Relaxed structures from a DFT study of AlMe3 adsorbed on bare InP(110)

They can include metastable forms and reference structures, such as a clean host or a free molecule. Learned potentials proposed many of the starting structures, and made any amorphous part.

A slab (AlC3H9In30P30), relaxed in r2SCAN+rVV10 with the first 24 atoms held:
73
Lattice="12.4857 0 0 0 11.7716 0 0 0 30" pbc="T T F"
P 2.082 1.655 5
P 6.243 1.657 5.001
P 10.404 1.655 5
P 2.081 7.543 5.002
P 6.243 7.545 5.001
P 10.405 7.543 5.002
In 0 0.414 5.651
In 4.163 0.413 5.651
In 8.323 0.413 5.651
In 0 6.3 5.651
In 4.162 6.301 5.651
In 8.323 6.301 5.651
In 2.083 2.927 7.23
In 6.243 2.928 7.231
In 10.403 2.927 7.23
In 2.08 8.813 7.234
In 6.243 8.815 7.232
In 10.406 8.813 7.234
P 0 4.403 7.308
P 4.162 4.407 7.311
P 8.323 4.407 7.311
P 0 10.293 7.313
P 4.161 10.292 7.313
P 8.325 10.292 7.313
In 4.164 0.024 9.384
In 8.324 0.005 9.399
In 12.484 0.025 9.384
P 2.082 1.517 9.387
P 6.249 1.511 9.391
P 10.399 1.511 9.391
In 4.173 5.892 9.39
In 8.324 5.884 9.398
In 12.476 5.889 9.387
P 2.08 7.377 9.384
P 6.248 7.393 9.393
P 10.4 7.391 9.394
P 0 4.384 11.457
P 4.163 4.385 11.457
P 8.324 4.386 11.473
In 6.232 8.828 11.537
In 10.417 8.828 11.537
In 2.081 8.866 11.475
P 4.167 10.324 11.453
P 8.324 10.294 11.487
P 12.48 10.324 11.453
In 2.082 2.891 11.574
In 6.241 2.893 11.573
In 10.407 2.893 11.573
In 4.255 6.247 13.124
In 12.392 6.247 13.123
In 8.324 6.287 13.114
In 8.324 0.41 13.168
In 0.001 0.326 13.286
In 4.162 0.328 13.286
P 2.08 7.427 13.636
P 6.245 1.647 13.808
P 10.404 1.647 13.807
P 2.082 1.659 13.782
P 6.263 7.558 13.789
P 10.385 7.557 13.789
H 0.195 9.938 14.259
H 3.945 9.953 14.255
C 0.46 10.109 15.311
C 3.709 10.092 15.32
H 0.785 11.141 15.503
Al 2.078 8.952 15.636
H 3.421 11.127 15.553
H 4.615 9.847 15.877
H 12.05 9.909 15.901
H 1.177 7.125 17.223
H 2.938 7.093 17.205
C 2.069 7.757 17.191
H 2.09 8.327 18.126

A slab (AlC3H9In30P30), relaxed in r2SCAN+rVV10 with the first 24 atoms held:
73
Lattice="12.4857 0 0 0 11.7716 0 0 0 30" pbc="T T F"
P 2.082 1.655 5
P 6.243 1.657 5.001
P 10.404 1.655 5
P 2.081 7.543 5.002
P 6.243 7.545 5.001
P 10.405 7.543 5.002
In 0 0.414 5.651
In 4.163 0.413 5.651
In 8.323 0.413 5.651
In 0 6.3 5.651
In 4.162 6.301 5.651
In 8.323 6.301 5.651
In 2.083 2.927 7.23
In 6.243 2.928 7.231
In 10.403 2.927 7.23
In 2.08 8.813 7.234
In 6.243 8.815 7.232
In 10.406 8.813 7.234
P 0 4.403 7.308
P 4.162 4.407 7.311
P 8.323 4.407 7.311
P 0 10.293 7.313
P 4.161 10.292 7.313
P 8.325 10.292 7.313
In 4.176 0.012 9.386
In 8.325 -0.001 9.398
In 12.474 0.008 9.39
P 2.082 1.494 9.383
P 6.251 1.512 9.395
P 10.399 1.508 9.393
In 4.163 5.905 9.389
In 8.326 5.888 9.399
In 12.483 5.903 9.383
P 2.081 7.398 9.386
P 6.249 7.391 9.389
P 10.401 7.394 9.393
P 4.17 10.27 11.444
In 6.233 2.944 11.543
In 10.423 2.945 11.536
In 2.075 2.982 11.473
P 4.165 4.438 11.469
P 8.327 4.407 11.49
P 12.479 4.447 11.457
P 0.002 10.269 11.455
P 8.331 10.267 11.47
In 2.087 8.78 11.565
In 6.247 8.778 11.566
In 10.413 8.771 11.578
In 4.269 0.35 13.116
In 8.327 0.394 13.111
In 12.399 0.354 13.126
In 8.323 6.295 13.17
In -0.001 6.208 13.316
In 4.154 6.239 13.278
P 2.094 1.528 13.632
P 6.27 1.664 13.791
P 10.389 1.664 13.784
P 6.246 7.539 13.805
P 10.399 7.534 13.818
P 2.081 7.572 13.777
H 1.139 4.532 14.208
H 4.026 4.05 14.329
H 12.131 3.831 14.967
C 0.622 4.28 15.142
C 3.755 4.155 15.391
Al 2.121 3.015 15.647
H 3.463 5.187 15.627
H 0.594 5.122 15.838
H 4.654 3.915 15.962
H 1.025 1.263 17.189
C 1.951 1.846 17.208
H 2.78 1.136 17.279
H 1.946 2.423 18.138

A slab (AlC3H9In30P30), relaxed in r2SCAN+rVV10 with the first 24 atoms held:
73
Lattice="12.4857 0 0 0 11.7716 0 0 0 30" pbc="T T F"
P 2.082 1.655 5
P 6.243 1.657 5.001
P 10.404 1.655 5
P 2.081 7.543 5.002
P 6.243 7.545 5.001
P 10.405 7.543 5.002
In 0 0.414 5.651
In 4.163 0.413 5.651
In 8.323 0.413 5.651
In 0 6.3 5.651
In 4.162 6.301 5.651
In 8.323 6.301 5.651
In 2.083 2.927 7.23
In 6.243 2.928 7.231
In 10.403 2.927 7.23
In 2.08 8.813 7.234
In 6.243 8.815 7.232
In 10.406 8.813 7.234
P 0 4.403 7.308
P 4.162 4.407 7.311
P 8.323 4.407 7.311
P 0 10.293 7.313
P 4.161 10.292 7.313
P 8.325 10.292 7.313
In 4.171 0.007 9.4
In 8.325 0.006 9.396
In 12.479 0.007 9.396
P 2.083 1.5 9.387
P 6.246 1.507 9.387
P 10.404 1.509 9.392
In 4.17 5.909 9.38
In 8.323 5.889 9.392
In 12.477 5.896 9.385
P 2.077 7.388 9.39
P 6.251 7.397 9.386
P 10.398 7.393 9.389
In 2.111 3 11.47
P 4.2 4.426 11.462
P 8.32 4.401 11.468
P 12.478 4.41 11.468
In 2.091 8.808 11.546
In 6.237 8.815 11.542
In 10.395 8.808 11.547
P 4.16 10.291 11.458
P 8.319 10.296 11.482
P 12.481 10.271 11.458
In 6.247 2.897 11.558
In 10.399 2.921 11.554
In 12.429 0.36 13.148
In 0 6.304 13.13
In 4.173 6.307 13.134
In 8.33 6.294 13.126
In 8.296 0.418 13.153
In 4.182 0.247 13.303
P 2.051 1.65 13.637
P 6.219 1.661 13.784
P 10.385 1.657 13.787
P 2.087 7.536 13.784
P 6.253 7.546 13.78
P 10.405 7.543 13.784
H 4.417 9.978 14.745
H 0.66 10.216 14.838
C 4.071 10.77 15.42
Al 2.406 0.251 15.684
C 0.77 10.903 15.691
H 12.329 11.477 15.815
H 4.941 11.171 15.943
H 3.503 10.168 16.149
H 0.797 10.229 16.557
H 3.744 2.011 16.977
C 2.857 1.406 17.188
H 2.043 2.096 17.425
H 3.068 0.827 18.093
